Relaxed structures from a DFT study of BO adsorbed on Ni/Si-terminated NiSi(111)

They can include metastable forms and reference structures, such as a clean host or a free molecule. Learned potentials proposed many of the starting structures, and made any amorphous part.

A slab (BNi42OSi48), relaxed in rev-vdW-DF2 with the first 51 atoms held:
92
Lattice="12.2077 0 0 -3.6401 9.4845 0 0 0 22.5" pbc="T T F"
Si 10.925 0.632 6
Si 5.643 3.794 6
Si 0.36 6.955 6
Ni 10.224 2.833 6.214
Ni 4.942 5.995 6.214
Ni -0.341 9.156 6.214
Si 5.426 0.475 6.349
Si 0.144 3.637 6.349
Si 7.069 6.798 6.349
Si 1.746 1.488 6.425
Si 8.671 4.65 6.425
Si 3.389 7.811 6.425
Ni 3.874 2.291 6.56
Ni -1.409 5.453 6.56
Ni 5.516 8.614 6.56
Si 8.455 1.331 6.774
Si 3.172 4.492 6.774
Si -2.11 7.654 6.774
Ni 6.365 2.25 7.511
Ni 1.083 5.412 7.511
Ni 8.008 8.573 7.511
Ni -0.119 1.743 7.78
Ni 6.806 4.905 7.78
Ni 1.523 8.066 7.78
Si 9.998 2.662 8.517
Si 4.716 5.824 8.517
Si -0.567 8.985 8.517
Ni 2.372 1.702 8.731
Ni 9.297 4.863 8.731
Ni 4.015 8.025 8.731
Si 6.102 0.357 8.942
Si 4.499 2.505 8.866
Si 0.82 3.518 8.942
Si -0.783 5.667 8.866
Si 7.745 6.68 8.942
Si 6.142 8.828 8.866
Ni 8.229 1.16 9.077
Ni 2.947 4.321 9.077
Ni -2.336 7.483 9.077
Si 0.603 0.2 9.291
Si 7.528 3.361 9.291
Si 2.246 6.522 9.291
Ni 10.721 1.119 10.028
Ni 5.438 4.28 10.028
Ni 0.156 7.441 10.028
Ni 4.236 0.612 10.297
Ni -1.046 3.773 10.297
Ni 5.879 6.934 10.297
Si 2.147 1.531 11.033
Si 9.072 4.692 11.033
Si 3.789 7.854 11.033
Ni 6.736 0.556 11.228
Ni 8.363 6.88 11.23
Ni 1.427 3.729 11.29
Si 8.872 1.351 11.437
Si 3.575 4.502 11.421
Si -1.711 7.673 11.405
Si 5.177 2.364 11.478
Si -0.115 5.543 11.456
Si 6.815 8.698 11.471
Ni 0.378 0.006 11.574
Ni 7.313 3.162 11.579
Ni 2.018 6.331 11.584
Si -0.317 2.222 11.796
Si 6.614 5.379 11.809
Si 1.331 8.551 11.783
Ni 4.506 6.294 12.517
Ni -0.787 9.458 12.534
Ni 9.776 3.166 12.578
Ni -1.995 5.739 12.806
Ni 3.314 2.605 12.864
Ni 4.956 8.906 12.854
Si 6.565 0.228 13.621
Si 8.223 6.642 13.604
Ni 5.717 2.484 13.715
Si 1.274 3.376 13.69
Ni 0.455 5.617 13.688
Ni 7.392 8.811 13.717
Si 0.96 0.047 13.921
Si 2.606 6.295 13.932
Si 9.521 1.197 14.044
Ni -0.513 1.866 13.991
Si 7.851 3.008 13.964
Si 4.292 4.399 14.039
Ni 6.529 4.969 14.03
Si -1.019 7.541 14.001
Ni 1.182 8.133 13.965
Si 4.208 0.858 14.235
Si 5.831 7.185 14.248
Si -1.102 4.093 14.339
B 8.961 4.769 14.379
O 9.879 4.547 15.444

A slab (BNi42OSi48), relaxed in rev-vdW-DF2 with the first 51 atoms held:
92
Lattice="12.2077 0 0 -3.6401 9.4845 0 0 0 22.5" pbc="T T F"
Si 10.925 0.632 6
Si 5.643 3.794 6
Si 0.36 6.955 6
Ni 10.224 2.833 6.214
Ni 4.942 5.995 6.214
Ni -0.341 9.156 6.214
Si 5.426 0.475 6.349
Si 0.144 3.637 6.349
Si 7.069 6.798 6.349
Si 1.746 1.488 6.425
Si 8.671 4.65 6.425
Si 3.389 7.811 6.425
Ni 3.874 2.291 6.56
Ni -1.409 5.453 6.56
Ni 5.516 8.614 6.56
Si 8.455 1.331 6.774
Si 3.172 4.492 6.774
Si -2.11 7.654 6.774
Ni 6.365 2.25 7.511
Ni 1.083 5.412 7.511
Ni 8.008 8.573 7.511
Ni -0.119 1.743 7.78
Ni 6.806 4.905 7.78
Ni 1.523 8.066 7.78
Si 9.998 2.662 8.517
Si 4.716 5.824 8.517
Si -0.567 8.985 8.517
Ni 2.372 1.702 8.731
Ni 9.297 4.863 8.731
Ni 4.015 8.025 8.731
Si 6.102 0.357 8.942
Si 4.499 2.505 8.866
Si 0.82 3.518 8.942
Si -0.783 5.667 8.866
Si 7.745 6.68 8.942
Si 6.142 8.828 8.866
Ni 8.229 1.16 9.077
Ni 2.947 4.321 9.077
Ni -2.336 7.483 9.077
Si 0.603 0.2 9.291
Si 7.528 3.361 9.291
Si 2.246 6.522 9.291
Ni 10.721 1.119 10.028
Ni 5.438 4.28 10.028
Ni 0.156 7.441 10.028
Ni 4.236 0.612 10.297
Ni -1.046 3.773 10.297
Ni 5.879 6.934 10.297
Si 2.147 1.531 11.033
Si 9.072 4.692 11.033
Si 3.789 7.854 11.033
Ni 1.45 3.724 11.216
Ni 6.716 0.557 11.256
Ni 8.361 6.895 11.258
Si 8.865 1.339 11.413
Si 5.17 2.373 11.443
Si 3.578 4.515 11.444
Si -1.7 7.673 11.412
Si -0.1 5.526 11.483
Si 6.823 8.71 11.457
Ni 0.384 0.011 11.586
Ni 7.33 3.155 11.563
Ni 2.04 6.331 11.6
Si 6.628 5.38 11.735
Si -0.291 2.238 11.794
Si 1.301 8.547 11.796
Ni 9.806 3.134 12.515
Ni 4.513 6.277 12.606
Ni -0.818 9.472 12.554
Ni -1.989 5.766 12.844
Ni 4.939 8.933 12.823
Ni 3.295 2.604 12.862
Si 6.541 0.171 13.649
Ni 5.813 2.436 13.642
Si 1.294 3.494 13.63
Ni 0.427 5.707 13.719
Si 8.227 6.633 13.667
Ni 7.376 8.854 13.711
Si 7.94 3.085 13.939
Ni 6.584 4.924 13.876
Si 0.935 0.077 13.951
Si 9.542 1.216 14.014
Ni -0.478 1.878 13.986
Si 4.373 4.195 14.03
Si 2.468 6.611 13.98
Si -1.145 7.561 14.035
Ni 1.001 8.264 13.993
Si 4.195 0.96 14.249
Si -1.071 4.068 14.238
Si 5.869 7.284 14.203
B 4.134 6.006 14.88
O 5.067 6.778 15.607
